Relaxed structures from a DFT study of an O vacancy in amorphous In-Ga-Zn oxide (In:Ga:Zn = 1:4:1)

They can include metastable forms and reference structures, such as a clean host or a free molecule. Learned potentials proposed many of the starting structures, and made any amorphous part.

A periodic cell (Ga48In12O101Zn12, charge +2), relaxed in HSE06:
173
Lattice="12.8583 0 0 0 12.8583 0 0 0 12.8583" pbc="T T T"
Ga 9.551 2.519 0.207
Ga 11.896 8.15 0.203
Ga 6.161 10.142 0.167
Ga 6.485 6.692 0.375
In 1.756 12.836 0.442
O 11.242 1.808 0.615
Ga 3.434 5.161 0.552
O 5.997 1.169 0.712
O 8.141 5.846 0.742
O 10.985 6.546 0.727
O 7.427 11.455 0.66
O 6.738 8.498 0.903
O 4.09 3.425 0.973
Zn 11.881 11.426 1.052
O 1.437 2.004 1.309
Ga 5.057 12.437 1.272
Zn 7.027 4.285 1.524
O 4.988 10.595 1.567
Ga 8.995 11.344 1.637
O 3.445 0.396 1.774
O 8.625 2.851 1.751
O 1.954 8.966 1.801
Ga 3.121 2.274 2.02
In 12.514 2.744 2.02
O 5.921 5.931 1.982
O 0.648 11.961 1.964
O 11.827 8.862 2.118
O 3.001 5.765 2.287
Zn 7.069 1.499 2.37
Zn 3.589 9.663 2.416
Ga 11.309 6.019 2.457
O 10.599 11.841 2.517
O 11.054 4.202 2.593
O 8.872 9.664 2.57
O 0.199 6.479 2.918
Ga 0.632 8.317 2.866
In 6.921 8.702 2.929
O 8.271 12.773 2.999
O 6.439 3.153 3.072
Ga 4.597 6.428 3.1
Ga 9.416 3.543 3.24
O 5.639 12.848 3.211
Ga 10.348 8.87 3.28
O 4.702 8.274 3.424
O 11.903 1.255 3.485
O 0.929 3.658 3.519
Ga 1.61 5.351 3.453
O 10.126 7.025 3.499
Ga 0.344 12.779 3.511
Ga 10.054 0.369 3.659
O 3.669 2.437 3.791
In 3.739 0.018 4.064
Ga 6.996 11.977 4.113
O 3.413 10.693 4.173
Ga 5.173 3.524 4.259
O 6.46 10.235 4.284
O 9.636 2.084 4.392
O 8.578 4.623 4.387
O 1.787 0.532 4.471
O 4.712 5.28 4.523
O 7.248 7.435 4.516
Ga 8.743 6.379 4.59
O 0.95 8.716 4.633
Zn 1.78 2.508 4.837
O 12.823 11.529 4.824
Ga 4.798 9.592 4.967
Zn 11.611 2.463 5.099
O 2.16 5.993 5.064
O 10.665 9.299 5.129
Zn 1.702 10.417 5.082
O 9.991 12.305 5.314
Ga 11.241 10.985 5.547
O 7.238 12.529 5.893
O 4.406 0.444 6.032
O 10.953 4.02 5.954
O 5.452 3.095 6.108
Zn 9.18 3.183 6.09
In 0.976 7.269 6.131
O 12.765 1.674 6.328
In 3.905 6.096 6.317
O 9.036 7.094 6.306
O 4.706 8.161 6.253
O 11.896 6.821 6.362
O 2.407 2.763 6.592
Ga 10.556 8.026 6.585
O 4.826 10.626 6.567
In 7.045 7.593 6.739
Ga 4.029 2.063 6.787
Ga 5.637 12.205 6.826
In 0.565 12.688 6.775
Ga 8.893 12.71 6.784
O 1.744 11.025 6.922
O 5.865 5.915 7.047
O 8.131 4.247 7.232
Ga 11.631 5.099 7.214
Ga 6.34 4.15 7.331
O 11.793 11.282 7.292
O 9.336 1.471 7.49
O 0.553 4.846 7.589
O 2.383 7.055 7.607
Ga 4.722 9.224 7.839
In 0.68 2.74 8.01
O 9.028 11.274 7.957
O 3.708 4.827 8.109
O 6.559 9.137 8.116
O 10.652 8.756 8.284
O 10.505 5.806 8.474
Ga 1.542 10.259 8.535
Ga 10.657 10.595 8.542
O 1.139 0.79 8.558
O 4.438 1.894 8.573
Ga 1.995 5.325 8.634
O 6.19 12.302 8.567
Ga 8.834 5.098 8.751
O 7.644 6.552 8.836
O 11.562 3.181 8.851
O 3.333 9.726 8.936
Ga 10.055 2.159 9.053
Zn 5.645 6.065 9.145
O 0.79 8.709 9.081
O 5.962 4.086 9.217
In 7.446 10.691 9.256
Ga 4.068 3.518 9.42
O 4.454 7.505 9.48
Ga 2.501 7.974 9.507
Ga 5.199 0.588 9.641
O 2.032 3.527 9.552
O 8.877 3.474 9.712
In 11.121 7.303 9.858
O 3.721 12.384 9.859
Ga 2.014 0.19 9.993
O 1.135 11.354 9.999
O 2.062 6.301 10.189
O 10.929 11.087 10.286
Ga 7.913 7.472 10.426
O 8.355 9.224 10.416
O 10.633 1.062 10.539
Zn 7.214 3.285 10.653
Zn 11.534 4.077 10.654
O 12.249 5.845 10.795
O 7.992 12.034 10.772
O 6.156 1.466 10.925
O 9.357 6.408 10.864
In 3.844 10.726 11.099
Ga 12.583 11.051 11.142
O 3.934 3.207 11.24
Ga 4.669 7.758 11.332
O 0.068 2.913 11.434
Ga 1.953 3.065 11.411
O 6.458 6.903 11.352
O 2.892 8.688 11.387
O 5.481 9.469 11.426
Ga 9.62 12.603 11.415
O 2.12 1.15 11.541
O 10.965 8.477 11.541
Zn 9.695 9.863 11.582
Ga 0.973 6.087 11.651
Ga 12.023 1.426 11.812
Ga 6.966 0.126 12.142
O 10.143 3.994 12.161
O 5.316 11.959 12.225
O 12.646 12.607 12.18
O 8.671 1.024 12.45
O 6.668 3.742 12.447
Ga 5.241 2.624 12.477
O 1.87 4.691 12.503
Ga 9.612 5.712 12.563
O 12.783 9.975 12.638
O 2.481 10.996 12.623
O 4.419 6.538 12.725
O 0.757 7.517 12.771
Ga 1.724 9.24 12.808
O 10.059 11.325 12.811

A periodic cell (Ga48In12O101Zn12, charge +2), relaxed in r2SCAN:
173
Lattice="12.8583 0 0 0 12.8583 0 0 0 12.8583" pbc="T T T"
O 0.776 7.486 0.032
Ga 1.723 9.248 0.031
Ga 6.193 9.992 0.142
Ga 9.6 2.49 0.173
Ga 11.89 8.128 0.232
Ga 6.505 6.642 0.328
O 7.344 11.428 0.448
In 1.776 12.794 0.388
Ga 3.458 5.105 0.535
O 5.959 1.001 0.623
O 11.278 1.756 0.583
O 8.185 5.838 0.703
O 11.054 6.46 0.741
Zn 11.899 11.52 0.833
O 6.732 8.432 0.949
O 4.121 3.373 0.984
O 1.463 1.997 1.24
Zn 7.069 4.283 1.524
O 5.028 10.658 1.465
Ga 8.956 11.368 1.532
Ga 5.085 12.476 1.507
O 8.67 2.818 1.73
O 3.433 0.385 1.83
O 1.999 8.95 1.867
O 0.628 11.915 1.916
In 12.545 2.74 1.979
O 5.942 5.915 1.957
Ga 3.102 2.269 2.057
O 11.812 8.821 2.119
Zn 7.155 1.493 2.231
O 3.018 5.749 2.277
Zn 3.627 9.732 2.403
O 10.587 11.872 2.402
Ga 11.336 5.984 2.483
O 8.809 9.707 2.54
O 11.081 4.164 2.645
Ga 0.624 8.304 2.864
O 8.223 12.72 2.893
O 6.453 3.082 3.01
O 0.215 6.461 3.004
In 6.894 8.686 2.998
Ga 4.608 6.426 3.066
Ga 9.425 3.507 3.247
Ga 10.294 8.852 3.211
O 5.632 12.849 3.307
O 10.076 6.999 3.432
O 4.707 8.281 3.438
Ga 0.31 12.773 3.435
O 11.884 1.271 3.453
O 1.009 3.629 3.508
Ga 1.653 5.338 3.482
Ga 10.054 0.363 3.578
O 3.699 2.412 3.83
In 3.705 0.082 4.142
Ga 7.026 11.943 4.114
Ga 5.228 3.471 4.246
O 3.446 10.715 4.182
O 1.742 0.563 4.379
O 9.608 2.043 4.396
O 8.527 4.569 4.378
O 6.396 10.229 4.398
O 4.779 5.242 4.467
Ga 8.748 6.327 4.561
O 7.278 7.437 4.585
O 0.934 8.795 4.609
O 12.769 11.561 4.785
Zn 1.699 2.472 4.932
Zn 1.647 10.526 4.962
Zn 11.6 2.459 5.072
O 2.23 6.032 5.095
O 10.615 9.261 5.059
Ga 4.715 9.58 5.08
O 9.937 12.275 5.223
Ga 11.187 10.95 5.443
O 10.976 4.039 5.914
O 7.281 12.555 5.859
O 4.406 0.449 6.111
O 5.507 3.134 6.141
Zn 9.213 3.202 6.121
In 1.029 7.365 6.092
O 12.845 1.74 6.274
In 3.997 6.002 6.266
O 11.955 6.811 6.257
O 9.156 6.953 6.274
O 4.445 8.156 6.306
Ga 10.608 7.992 6.529
O 2.452 2.722 6.65
O 4.688 10.716 6.739
In 7.258 7.549 6.833
O 1.801 11.227 6.762
Ga 5.733 12.25 6.814
Ga 8.947 12.713 6.765
Ga 4.102 2.091 6.875
In 0.37 12.685 6.86
O 5.935 5.962 7.046
Ga 11.685 5.121 7.173
O 11.694 11.265 7.198
Ga 6.448 4.202 7.348
O 8.242 4.306 7.307
O 9.413 1.477 7.454
O 0.605 4.869 7.58
Ga 3.201 11.153 7.846
O 2.027 7.332 7.865
O 8.993 11.258 7.915
O 6.547 9.131 8.03
In 0.726 2.771 8.051
O 3.644 4.955 8.079
Ga 4.733 8.691 8.094
O 10.579 8.727 8.214
O 10.645 5.868 8.483
Ga 10.621 10.552 8.492
O 6.228 12.377 8.546
O 0.791 0.764 8.701
O 4.476 1.934 8.667
Ga 1.964 5.481 8.692
O 11.582 3.218 8.834
O 7.757 6.616 8.827
Ga 8.995 5.155 8.878
O 3.33 9.627 8.9
Ga 10.095 2.164 9.048
O 5.987 4.121 9.214
In 7.388 10.724 9.237
O 3.507 12.362 9.225
Zn 5.865 6.04 9.345
Ga 4.075 3.602 9.406
O 4.585 7.414 9.45
O 2.064 3.606 9.565
Ga 1.953 8.26 9.588
O 8.931 3.472 9.743
Ga 5.141 0.494 9.755
In 11.313 7.381 9.88
O 0.175 8.773 9.853
Ga 1.823 0.101 10.009
O 11.032 10.963 10.223
O 1.473 11.177 10.236
O 2.031 6.455 10.257
O 10.664 1.061 10.52
Ga 8.011 7.498 10.465
O 8.282 9.283 10.463
Zn 7.273 3.287 10.673
Zn 11.612 4.035 10.667
O 8.06 12.12 10.65
O 9.376 6.291 10.786
Ga 12.754 10.443 10.8
O 6.188 1.619 10.904
O 12.255 5.809 10.896
In 3.654 10.75 10.995
O 3.961 3.368 11.255
O 6.49 6.911 11.316
Ga 4.531 7.747 11.299
O 2.781 8.71 11.338
O 5.245 12.166 11.267
O 0.147 2.823 11.38
Ga 2.015 3.034 11.404
Ga 9.636 12.652 11.398
O 2.363 1.098 11.457
O 5.326 9.456 11.487
Zn 9.742 9.908 11.513
Ga 0.985 6.078 11.734
O 10.754 8.345 11.688
Ga 12.095 1.336 11.784
Ga 6.925 0.109 11.974
O 12.772 12.557 12.103
O 10.216 3.967 12.163
Ga 5.252 2.624 12.421
O 8.648 1.016 12.465
O 6.686 3.748 12.487
O 1.866 4.65 12.539
Ga 9.683 5.695 12.537
O 12.783 9.91 12.614
O 4.413 6.512 12.685
O 2.655 10.93 12.824
O 10.037 11.359 12.755

A periodic cell (Ga48In12O101Zn12, charge +2), relaxed in HSE06:
173
Lattice="12.8583 0 0 0 12.8583 0 0 0 12.8583" pbc="T T T"
O 0.777 7.487 0.02
Ga 1.72 9.257 0.028
Ga 9.595 2.505 0.178
Ga 11.896 8.125 0.224
Ga 6.179 9.995 0.163
Ga 6.503 6.659 0.33
In 1.767 12.8 0.397
Ga 3.463 5.108 0.535
O 7.339 11.423 0.456
O 5.95 0.997 0.626
O 11.275 1.791 0.589
O 8.173 5.847 0.694
O 11.042 6.47 0.741
Zn 11.897 11.54 0.817
O 4.109 3.368 0.972
O 6.72 8.441 0.977
O 1.456 1.999 1.26
Zn 7.055 4.284 1.514
O 5.006 10.671 1.46
Ga 8.951 11.365 1.531
Ga 5.073 12.482 1.513
O 8.67 2.838 1.733
O 3.427 0.389 1.829
O 5.921 5.907 1.937
O 2 8.949 1.859
O 0.619 11.925 1.915
In 12.546 2.731 2.005
Ga 3.1 2.267 2.055
O 11.818 8.811 2.116
Zn 7.155 1.502 2.228
O 3.022 5.747 2.278
Zn 3.628 9.723 2.421
O 10.57 11.889 2.387
Ga 11.345 5.99 2.475
O 8.816 9.704 2.544
O 11.092 4.171 2.635
Ga 0.63 8.306 2.861
O 8.214 12.721 2.904
O 6.454 3.087 3.022
O 0.224 6.464 2.996
In 6.901 8.694 3.016
Ga 4.61 6.426 3.064
Ga 9.444 3.512 3.242
Ga 10.303 8.851 3.206
O 5.619 12.841 3.31
O 10.089 7.002 3.433
O 4.717 8.277 3.442
Ga 0.313 12.77 3.44
O 11.888 1.262 3.46
O 1.009 3.634 3.518
Ga 1.656 5.337 3.482
Ga 10.048 0.361 3.577
O 3.702 2.416 3.823
In 3.706 0.081 4.146
Ga 7.016 11.951 4.119
Ga 5.221 3.475 4.246
O 3.446 10.712 4.196
O 1.755 0.564 4.354
O 9.618 2.046 4.383
O 8.564 4.58 4.377
O 6.389 10.235 4.395
O 4.775 5.248 4.468
Ga 8.759 6.338 4.559
O 7.292 7.443 4.584
O 0.949 8.785 4.607
O 12.775 11.559 4.785
Zn 1.708 2.462 4.933
Zn 1.645 10.522 4.982
Zn 11.588 2.424 5.107
O 2.233 6.029 5.096
O 10.633 9.266 5.051
Ga 4.716 9.582 5.087
O 9.943 12.279 5.224
Ga 11.193 10.957 5.436
O 10.983 4.021 5.937
O 7.284 12.538 5.869
O 4.43 0.452 6.099
O 5.493 3.147 6.142
Zn 9.201 3.231 6.107
In 1.032 7.356 6.079
O 12.851 1.712 6.288
In 4 6.012 6.262
O 11.965 6.81 6.266
O 9.157 6.976 6.268
O 4.436 8.162 6.308
Ga 10.621 7.994 6.52
O 2.448 2.69 6.658
In 7.268 7.54 6.842
O 4.683 10.717 6.75
O 1.808 11.249 6.771
Ga 5.734 12.243 6.821
Ga 8.951 12.713 6.766
Ga 4.105 2.083 6.873
In 0.364 12.675 6.897
O 5.931 5.977 7.045
Ga 11.691 5.119 7.178
O 11.693 11.264 7.19
O 8.218 4.308 7.302
Ga 6.426 4.216 7.351
O 9.414 1.47 7.461
O 0.6 4.849 7.59
O 2.02 7.321 7.848
Ga 3.198 11.146 7.862
O 9.004 11.261 7.918
O 6.556 9.128 8.017
In 0.725 2.759 8.055
O 3.642 4.946 8.057
Ga 4.742 8.692 8.091
O 10.597 8.722 8.202
O 10.642 5.859 8.484
Ga 10.629 10.541 8.482
O 6.219 12.352 8.553
O 0.791 0.762 8.717
O 4.488 1.924 8.659
Ga 1.969 5.474 8.676
O 11.587 3.199 8.848
O 7.761 6.606 8.834
Ga 8.992 5.145 8.859
O 3.332 9.616 8.896
Ga 10.095 2.162 9.051
O 5.97 4.128 9.21
In 7.409 10.726 9.229
O 3.496 12.354 9.24
Ga 4.069 3.588 9.395
Zn 5.875 6.046 9.367
O 4.597 7.424 9.454
O 2.071 3.599 9.554
Ga 1.964 8.248 9.574
O 8.92 3.471 9.727
Ga 5.136 0.481 9.757
O 0.185 8.746 9.833
In 11.313 7.371 9.88
Ga 1.808 0.09 10.03
O 2.04 6.451 10.238
O 11.058 10.94 10.203
O 1.465 11.168 10.237
O 8.29 9.285 10.444
O 10.65 1.068 10.541
Ga 8.019 7.503 10.463
Zn 7.261 3.271 10.66
Zn 11.617 4.042 10.673
O 8.053 12.117 10.662
O 9.387 6.314 10.795
Ga 12.761 10.395 10.779
O 6.181 1.604 10.903
O 12.27 5.815 10.885
In 3.649 10.749 11.008
O 3.96 3.342 11.24
O 6.5 6.932 11.321
Ga 4.523 7.757 11.3
O 2.776 8.712 11.334
O 5.231 12.164 11.273
O 0.151 2.831 11.385
Ga 2.017 3.033 11.395
Ga 9.61 12.679 11.422
O 2.346 1.097 11.465
O 5.309 9.459 11.513
Zn 9.761 9.919 11.487
Ga 0.999 6.085 11.719
O 10.778 8.359 11.672
Ga 12.09 1.356 11.796
Ga 6.907 0.103 11.978
O 12.775 12.589 12.122
O 10.195 3.977 12.153
Ga 5.246 2.62 12.415
O 8.628 1.035 12.477
O 6.68 3.733 12.48
O 1.885 4.661 12.518
Ga 9.673 5.701 12.537
O 12.786 9.908 12.6
O 4.415 6.509 12.669
O 10.025 11.369 12.745
O 2.638 10.942 12.812

A periodic cell (Ga48In12O101Zn12, charge +2), relaxed in r2SCAN:
173
Lattice="12.8583 0 0 0 12.8583 0 0 0 12.8583" pbc="T T T"
Ga 11.898 8.125 0.081
Ga 6.187 10.166 0.056
O 2.711 10.869 0.079
In 1.757 12.791 0.311
Ga 6.513 6.709 0.353
Ga 3.488 5.167 0.569
O 11.022 6.484 0.622
O 7.499 11.455 0.551
O 6.085 1.213 0.69
O 8.144 5.8 0.737
O 6.751 8.522 0.809
Zn 11.984 11.426 0.816
O 4.298 3.497 1.003
O 1.567 2.14 1.211
Ga 5.124 12.462 1.26
Ga 9.037 11.352 1.577
O 3.491 0.424 1.683
O 5.22 10.591 1.671
O 8.599 2.908 1.788
O 2.079 8.83 1.776
O 11.822 8.895 1.891
O 0.746 11.8 1.912
Ga 3.246 2.307 1.978
O 6.009 6.135 2.102
In 12.808 2.897 2.189
Zn 7.258 4.626 2.18
O 3.052 5.799 2.301
Ga 11.374 6.022 2.349
Zn 3.564 9.871 2.279
Zn 7.081 1.596 2.406
O 11.198 4.187 2.486
O 8.792 9.707 2.52
O 10.685 11.67 2.508
Ga 0.6 8.287 2.665
O 0.249 6.448 2.816
In 6.727 8.944 2.846
O 8.341 12.77 2.917
O 11.891 1.213 3.039
Ga 10.398 9.047 3.098
O 5.704 0.088 3.159
Ga 9.655 3.43 3.192
Ga 4.575 6.535 3.158
O 6.513 3.219 3.27
O 10.227 7.167 3.29
Ga 0.344 12.804 3.333
Ga 10.156 0.355 3.538
O 4.63 8.383 3.469
Ga 1.692 5.5 3.576
O 1.094 3.783 3.703
O 3.742 2.426 3.759
In 3.746 0.161 4.002
O 8.708 4.853 3.981
O 3.416 10.825 4.094
Ga 7.035 12.031 4.059
O 1.754 0.691 4.237
Ga 8.733 6.682 4.191
O 9.735 2.035 4.349
Ga 5.115 3.547 4.321
O 0.579 8.909 4.342
O 6.364 10.345 4.416
O 4.668 5.322 4.547
O 7.243 7.641 4.458
Zn 1.591 10.503 4.655
O 0 11.726 4.844
O 10.588 9.316 5.01
Ga 4.681 9.639 5.028
Zn 1.431 2.451 5.059
O 2.219 6.414 5.074
O 10.071 12.325 5.23
Ga 11.286 10.954 5.401
O 7.306 12.547 5.845
O 11.029 4.177 5.924
Zn 9.204 4.624 5.888
O 4.519 0.484 5.954
Zn 10.865 2.231 5.972
O 9.167 6.882 6.051
In 1.133 7.896 6.122
O 5.378 3.146 6.166
O 12.126 6.981 6.336
O 4.65 8.193 6.305
O 12.683 1.719 6.367
In 3.897 6.146 6.367
Ga 10.615 7.987 6.426
O 1.726 9.9 6.509
O 2.32 2.573 6.728
In 7.215 7.566 6.707
O 4.602 10.722 6.692
Ga 8.969 12.678 6.709
Ga 4.005 2.01 6.821
Ga 5.71 12.204 6.76
In 0.372 12.676 6.894
O 5.925 5.958 7.017
Ga 11.838 5.277 7.12
O 11.815 11.173 7.176
Ga 6.375 4.187 7.301
O 9.692 1.357 7.399
O 8.188 4.244 7.372
Ga 2.895 10.806 7.546
O 0.64 4.785 7.623
O 2.213 12.474 7.736
O 2.2 7.214 7.806
O 9.067 11.258 7.889
O 6.649 9.186 7.979
O 3.65 4.854 8.066
O 10.547 8.69 8.13
Ga 4.838 8.787 8.096
In 0.671 2.736 8.17
O 10.63 5.872 8.388
Ga 10.673 10.505 8.438
O 6.329 12.38 8.471
O 4.426 1.903 8.608
Ga 1.997 5.441 8.672
O 7.796 6.635 8.757
Ga 9.018 5.141 8.945
O 3.365 9.62 8.888
Ga 10.114 2.126 9.023
O 11.588 3.195 8.967
O 0.454 0.853 9.226
O 5.95 4.086 9.167
In 7.498 10.734 9.219
Zn 5.916 6.038 9.269
Ga 4.034 3.55 9.429
O 4.649 7.431 9.403
Ga 2.131 8.179 9.535
Ga 5.25 0.562 9.587
Ga 2.073 0.011 9.725
O 8.943 3.402 9.727
O 2.071 3.553 9.652
O 0.309 8.667 9.704
In 11.389 7.333 9.764
O 3.871 12.281 9.754
O 11.164 10.89 10.144
O 2.102 6.397 10.241
Zn 7.17 3.073 10.328
O 1.547 11.191 10.306
O 10.674 0.959 10.402
Ga 8.046 7.51 10.406
O 8.373 9.277 10.421
Ga 0.005 10.298 10.642
O 9.345 6.204 10.748
O 8.111 12.078 10.73
O 12.278 5.735 10.828
Ga 12.497 1.094 10.949
O 6.227 1.398 10.866
Zn 11.569 3.946 10.851
In 3.711 10.736 11.111
O 4.072 3.255 11.277
O 6.548 6.895 11.287
Ga 4.667 7.752 11.265
O 2.876 8.662 11.33
O 5.428 9.48 11.347
O 2.25 1.061 11.379
Ga 1.993 2.967 11.491
O 10.797 8.331 11.514
Zn 9.827 9.953 11.458
Ga 9.705 12.707 11.483
O 0.084 2.764 11.58
Ga 1.006 6.021 11.676
Ga 7.031 0.079 12.118
O 7.041 3.544 12.245
O 5.342 11.944 12.243
O 10.138 3.906 12.29
O 12.643 12.748 12.293
O 8.701 1.052 12.501
Ga 5.401 2.671 12.478
O 1.938 4.647 12.531
Ga 9.638 5.68 12.521
O 0.004 9.88 12.474
O 4.522 6.51 12.691
Ga 8.719 2.867 12.796
O 0.773 7.444 12.805
Ga 1.769 9.183 12.828
O 10.128 11.361 12.759

A periodic cell (Ga48In12O101Zn12, charge +2), relaxed in HSE06:
173
Lattice="12.8583 0 0 0 12.8583 0 0 0 12.8583" pbc="T T T"
O 2.685 10.893 0.047
Ga 11.896 8.121 0.077
Ga 6.173 10.172 0.083
In 1.747 12.806 0.309
Ga 6.511 6.725 0.36
Ga 3.49 5.168 0.569
O 11.007 6.488 0.626
O 7.498 11.452 0.554
O 6.073 1.212 0.687
O 8.133 5.803 0.726
O 6.743 8.532 0.845
Zn 11.972 11.463 0.795
O 4.286 3.492 0.99
O 1.553 2.156 1.241
Ga 5.106 12.468 1.252
Ga 9.035 11.354 1.572
O 3.482 0.433 1.677
O 5.196 10.609 1.668
O 8.597 2.917 1.782
O 2.079 8.841 1.759
O 11.826 8.873 1.896
O 0.732 11.829 1.9
Ga 3.242 2.307 1.977
O 6.004 6.131 2.096
In 12.815 2.895 2.242
Zn 7.249 4.623 2.168
O 3.057 5.794 2.306
Ga 11.384 6.019 2.341
Zn 3.576 9.845 2.31
Zn 7.069 1.595 2.404
O 11.206 4.186 2.486
O 8.812 9.709 2.526
O 10.669 11.724 2.471
Ga 0.612 8.276 2.651
O 0.26 6.439 2.806
In 6.75 8.935 2.872
O 8.325 12.774 2.93
O 11.903 1.218 3.072
Ga 10.403 9.018 3.096
O 5.688 0.086 3.161
Ga 9.656 3.436 3.179
Ga 4.581 6.53 3.157
O 6.513 3.221 3.273
O 10.232 7.149 3.296
Ga 0.351 12.806 3.339
Ga 10.147 0.365 3.532
O 4.648 8.375 3.473
Ga 1.697 5.499 3.583
O 1.094 3.79 3.734
O 3.749 2.429 3.752
In 3.748 0.16 4.002
O 8.719 4.851 3.989
O 3.415 10.821 4.108
Ga 7.021 12.037 4.06
O 1.768 0.687 4.228
Ga 8.748 6.672 4.213
O 9.746 2.046 4.338
Ga 5.117 3.547 4.321
O 0.626 8.877 4.331
O 6.36 10.347 4.405
O 4.673 5.322 4.546
O 7.269 7.645 4.474
Zn 1.588 10.492 4.674
O 0.009 11.726 4.847
O 10.625 9.319 4.997
Ga 4.684 9.639 5.034
Zn 1.45 2.438 5.073
O 2.225 6.395 5.087
O 10.067 12.325 5.22
Ga 11.29 10.969 5.395
O 7.3 12.535 5.85
O 4.525 0.49 5.95
Zn 9.207 4.584 5.884
Zn 10.883 2.219 5.971
O 11.032 4.167 5.952
O 9.184 6.898 6.061
In 1.147 7.881 6.118
O 5.379 3.161 6.167
O 12.139 6.979 6.341
O 4.605 8.2 6.305
O 12.695 1.701 6.385
In 3.907 6.149 6.361
Ga 10.639 7.994 6.419
O 1.707 9.883 6.523
O 2.328 2.559 6.744
In 7.249 7.555 6.733
O 4.594 10.725 6.687
Ga 8.967 12.676 6.701
Ga 4.018 2.014 6.82
Ga 5.701 12.2 6.761
In 0.371 12.671 6.922
O 5.927 5.983 7.017
Ga 11.841 5.281 7.129
O 11.801 11.195 7.168
Ga 6.365 4.21 7.304
O 9.688 1.352 7.396
O 8.173 4.274 7.367
Ga 2.887 10.785 7.545
O 0.634 4.781 7.646
O 2.204 12.447 7.745
O 2.196 7.213 7.808
O 9.068 11.258 7.882
O 6.643 9.177 7.963
O 3.657 4.859 8.055
O 10.566 8.694 8.117
Ga 4.835 8.771 8.09
In 0.675 2.737 8.175
O 10.64 5.874 8.404
Ga 10.674 10.503 8.426
O 6.306 12.351 8.476
O 4.454 1.904 8.6
Ga 2.008 5.445 8.663
O 7.798 6.634 8.768
Ga 9.022 5.144 8.944
O 3.371 9.612 8.885
Ga 10.114 2.124 9.019
O 11.593 3.179 8.972
O 0.462 0.856 9.223
O 5.947 4.098 9.164
In 7.506 10.733 9.203
Zn 5.922 6.047 9.29
Ga 4.039 3.545 9.418
O 4.656 7.438 9.416
Ga 2.127 8.178 9.533
Ga 5.246 0.554 9.588
O 2.087 3.55 9.637
Ga 2.063 -0.001 9.739
O 8.936 3.4 9.702
O 0.306 8.656 9.706
In 11.4 7.333 9.769
O 3.86 12.29 9.78
O 11.168 10.876 10.127
O 2.096 6.398 10.232
Zn 7.164 3.067 10.319
O 1.535 11.178 10.29
O 10.668 0.955 10.398
Ga 8.048 7.511 10.413
O 8.369 9.277 10.398
Ga 0.002 10.287 10.636
O 8.103 12.07 10.725
O 12.279 5.746 10.839
O 9.337 6.206 10.752
Ga 12.492 1.104 10.937
O 6.228 1.387 10.858
Zn 11.576 3.954 10.853
In 3.708 10.737 11.114
O 4.077 3.237 11.263
O 6.55 6.917 11.3
Ga 4.654 7.759 11.275
O 2.865 8.666 11.327
O 2.239 1.065 11.384
O 5.403 9.48 11.388
Zn 9.832 9.952 11.436
Ga 1.997 2.97 11.471
O 10.8 8.327 11.508
Ga 9.687 12.713 11.477
O 0.094 2.769 11.554
Ga 1.012 6.029 11.673
Ga 7.023 0.073 12.115
O 7.036 3.53 12.237
O 5.345 11.946 12.247
O 10.121 3.909 12.281
O 12.647 12.766 12.281
O 8.688 1.056 12.49
Ga 5.397 2.666 12.471
O 1.955 4.654 12.511
Ga 9.63 5.679 12.52
O 12.85 9.879 12.468
O 4.524 6.509 12.689
O 10.114 11.365 12.738
Ga 8.711 2.866 12.793
O 0.768 7.449 12.803
Ga 1.759 9.205 12.821
